Relaxed structures: Pm-3m Na3OCl(110) on F-43m BeTe(110)

3 cells of Na3OCl(110) on 4 of BeTe(110), with [1-11] along [1-10]; the film is strained by +4.0% and +4.0% in the plane and −2.4% along its normal. The learned potential PET-MAD placed the film on the substrate, for up to three pairs of terminations. DFT then relaxed up to 6 Å on each side of the interface, with the rest of the substrate held and the rest of the film rigid, and the same atoms of each slab alone.

The interface (40 Be, 18 Cl, 54 Na, 18 O and 40 Te atoms), relaxed in r2SCAN+rVV10:
170
Lattice="7.983 0 0 0 11.2897 0 0 0 51.2" pbc="T T F"
Te 0.005 1.301 6.574
Te 3.997 1.301 6.574
Te 0.005 6.946 6.574
Te 3.997 6.946 6.574
Be 2.001 2.413 7.215
Be 5.992 2.413 7.215
Be 2.001 8.058 7.215
Be 5.992 8.058 7.215
Be 0.002 0.013 8.655
Be 3.994 0.013 8.655
Te 1.998 4.237 8.738
Te 5.99 4.237 8.738
Be 0.002 5.658 8.655
Be 3.994 5.658 8.655
Te 1.998 9.882 8.738
Te 5.99 9.882 8.738
Te 0.002 1.399 10.702
Te 3.993 1.399 10.702
Be 1.998 2.812 10.728
Be 5.989 2.812 10.728
Te 0.002 7.044 10.702
Te 3.993 7.044 10.702
Be 1.998 8.457 10.728
Be 5.989 8.457 10.728
Be 0 0 12.698
Be 3.991 0 12.698
Te 1.996 4.234 12.698
Te 5.987 4.234 12.698
Be 0 5.645 12.698
Be 3.991 5.645 12.698
Te 1.996 9.879 12.698
Te 5.987 9.879 12.698
Te 0 1.411 14.694
Te 3.991 1.411 14.694
Be 1.996 2.822 14.694
Be 5.987 2.822 14.694
Te 0 7.056 14.694
Te 3.991 7.056 14.694
Be 1.996 8.467 14.694
Be 5.987 8.467 14.694
Be 0 0 16.69
Be 3.991 0 16.69
Te 1.996 4.234 16.69
Te 5.987 4.234 16.69
Be 0 5.645 16.69
Be 3.991 5.645 16.69
Te 1.996 9.879 16.69
Te 5.987 9.879 16.69
Te 0 1.411 18.686
Te 3.991 1.411 18.686
Be 1.996 2.822 18.686
Be 5.987 2.822 18.686
Te 0 7.056 18.686
Te 3.991 7.056 18.686
Be 1.996 8.467 18.686
Be 5.987 8.467 18.686
Te 1.993 4.233 20.68
Te 5.989 4.236 20.682
Be 3.989 5.648 20.674
Be 0 5.652 20.667
Te 1.999 9.862 20.697
Te 5.987 9.863 20.692
Be 0.002 11.279 20.673
Be 3.994 11.284 20.665
Te 4.001 1.444 22.642
Te 0.006 1.421 22.666
Be 1.999 2.843 22.705
Be 6.013 2.846 22.706
Te 3.987 7.051 22.695
Te 7.977 7.064 22.679
Be 1.993 8.482 22.748
Be 5.973 8.483 22.738
Be 7.976 5.205 24.152
Be 3.979 10.95 24.192
Be 4.006 5.248 24.254
Be 7.968 10.996 24.317
Te 1.998 4.113 24.799
Te 5.994 4.083 24.837
Te 1.984 9.813 24.812
Te 5.972 9.812 24.79
Na 1.422 1.914 27.242
Na 4.058 9.327 27.377
Na 6.715 5.772 27.485
Cl 3.799 0.758 28.148
Na 6.221 2.517 28.089
O 7.821 0.796 28.246
Na 0.939 10.014 28.243
O 5.122 4.574 28.361
Na 3.526 6.24 28.381
O 2.48 8.28 28.424
Cl 6.457 8.305 28.437
Cl 1.021 4.492 28.455
Na 3.59 3.402 29.565
Na 0.904 7.235 29.64
Na 6.247 10.997 29.552
Na 0.836 1.593 30.096
Na 6.202 5.209 30.202
Na 3.518 9.055 30.195
Na 3.769 0.763 31.399
O 2.429 2.624 31.358
Na 1.143 4.541 31.399
O 7.742 6.387 31.393
Na 6.429 8.29 31.378
O 5.086 10.176 31.363
Cl 6.459 2.634 31.467
Cl 3.807 6.421 31.504
Cl 1.137 10.223 31.459
Na 1.116 1.707 32.951
Na 3.777 3.589 32.951
Na 6.438 5.471 32.951
Na 1.116 7.352 32.951
Na 3.777 9.234 32.951
Na 6.438 11.115 32.951
Cl 3.777 0.767 34.481
O 7.768 0.767 34.481
Na 6.438 2.648 34.481
Cl 1.116 4.53 34.481
O 5.107 4.53 34.481
Na 3.777 6.411 34.481
O 2.446 8.293 34.481
Cl 6.438 8.293 34.481
Na 1.116 10.175 34.481
Na 1.116 1.707 36.011
Na 3.777 3.589 36.011
Na 6.438 5.471 36.011
Na 1.116 7.352 36.011
Na 3.777 9.234 36.011
Na 6.438 11.115 36.011
Na 3.777 0.767 37.54
O 2.446 2.648 37.54
Cl 6.438 2.648 37.54
Na 1.116 4.53 37.54
Cl 3.777 6.411 37.54
O 7.768 6.411 37.54
Na 6.438 8.293 37.54
Cl 1.116 10.175 37.54
O 5.107 10.175 37.54
Na 1.116 1.707 39.07
Na 3.777 3.589 39.07
Na 6.438 5.471 39.07
Na 1.116 7.352 39.07
Na 3.777 9.234 39.07
Na 6.438 11.115 39.07
Cl 3.768 0.762 40.543
Cl 1.107 4.525 40.543
Cl 6.429 8.289 40.543
O 7.745 0.746 40.639
Na 6.454 2.655 40.619
O 5.084 4.509 40.639
Na 3.793 6.418 40.619
O 2.423 8.273 40.639
Na 1.132 10.181 40.619
Na 3.502 3.4 41.815
Na 0.841 7.163 41.815
Na 6.163 10.927 41.815
Na 0.904 1.545 42.428
Na 6.226 5.309 42.428
Na 3.565 9.072 42.428
O 2.482 2.666 43.616
O 7.804 6.429 43.616
O 5.143 10.192 43.616
Na 3.582 0.618 43.682
Cl 6.403 2.612 43.689
Na 0.921 4.382 43.682
Cl 3.742 6.375 43.689
Na 6.243 8.145 43.682
Cl 1.081 10.139 43.689
Na 4.027 3.753 44.643
Na 1.366 7.516 44.643
Na 6.688 11.279 44.643

The strained slab of Pm-3m Na3OCl(110) alone (18 Cl, 54 Na and 18 O atoms), relaxed in r2SCAN+rVV10:
90
Lattice="7.983 0 0 0 11.2897 0 0 0 30.72" pbc="T T F"
Na 1.401 1.913 6.746
Na 6.713 5.681 6.738
Na 4.05 9.434 6.731
Cl 3.788 0.771 7.677
Na 6.249 2.523 7.662
Cl 1.117 4.539 7.682
Na 3.583 6.275 7.666
Cl 6.438 8.308 7.678
Na 0.933 10.049 7.683
O 7.831 0.814 7.754
O 5.168 4.575 7.751
O 2.508 8.333 7.75
Na 3.602 3.461 8.95
Na 0.938 7.225 8.942
Na 6.255 10.994 8.939
Na 3.557 9.052 9.545
Na 0.864 1.548 9.558
Na 6.205 5.295 9.557
Na 3.788 0.777 10.723
O 2.451 2.655 10.726
Na 1.153 4.56 10.736
O 7.775 6.419 10.725
Na 6.469 8.318 10.735
O 5.115 10.18 10.725
Cl 6.47 2.685 10.833
Cl 3.809 6.442 10.832
Cl 1.163 10.213 10.831
Na 1.145 1.729 12.297
Na 3.806 3.61 12.297
Na 6.467 5.492 12.297
Na 1.145 7.374 12.297
Na 3.806 9.255 12.297
Na 6.467 11.137 12.297
Cl 3.806 0.788 13.827
O 7.797 0.788 13.827
Na 6.467 2.67 13.827
Cl 1.145 4.551 13.827
O 5.136 4.551 13.827
Na 3.806 6.433 13.827
O 2.475 8.314 13.827
Cl 6.467 8.314 13.827
Na 1.145 10.196 13.827
Na 1.145 1.729 15.356
Na 3.806 3.61 15.356
Na 6.467 5.492 15.356
Na 1.145 7.374 15.356
Na 3.806 9.255 15.356
Na 6.467 11.137 15.356
Na 3.806 0.788 16.886
O 2.475 2.67 16.886
Cl 6.467 2.67 16.886
Na 1.145 4.551 16.886
Cl 3.806 6.433 16.886
O 7.797 6.433 16.886
Na 6.467 8.314 16.886
Cl 1.145 10.196 16.886
O 5.136 10.196 16.886
Na 1.145 1.729 18.416
Na 3.806 3.61 18.416
Na 6.467 5.492 18.416
Na 1.145 7.374 18.416
Na 3.806 9.255 18.416
Na 6.467 11.137 18.416
Cl 3.797 0.784 19.889
Cl 1.136 4.547 19.889
Cl 6.458 8.31 19.889
O 7.774 0.768 19.985
Na 6.483 2.676 19.965
O 5.113 4.531 19.985
Na 3.822 6.44 19.965
O 2.452 8.294 19.985
Na 1.161 10.203 19.965
Na 3.53 3.422 21.16
Na 0.87 7.185 21.16
Na 6.191 10.948 21.16
Na 0.932 1.567 21.774
Na 6.255 5.33 21.774
Na 3.593 9.094 21.774
Na 3.611 0.64 23.028
Cl 6.432 2.634 23.035
O 2.511 2.687 22.962
Na 0.95 4.403 23.028
Cl 3.771 6.397 23.035
O 7.833 6.451 22.962
Na 6.272 8.166 23.028
Cl 1.11 10.16 23.035
O 5.172 10.214 22.962
Na 6.717 0.011 23.989
Na 4.056 3.775 23.989
Na 1.395 7.538 23.989
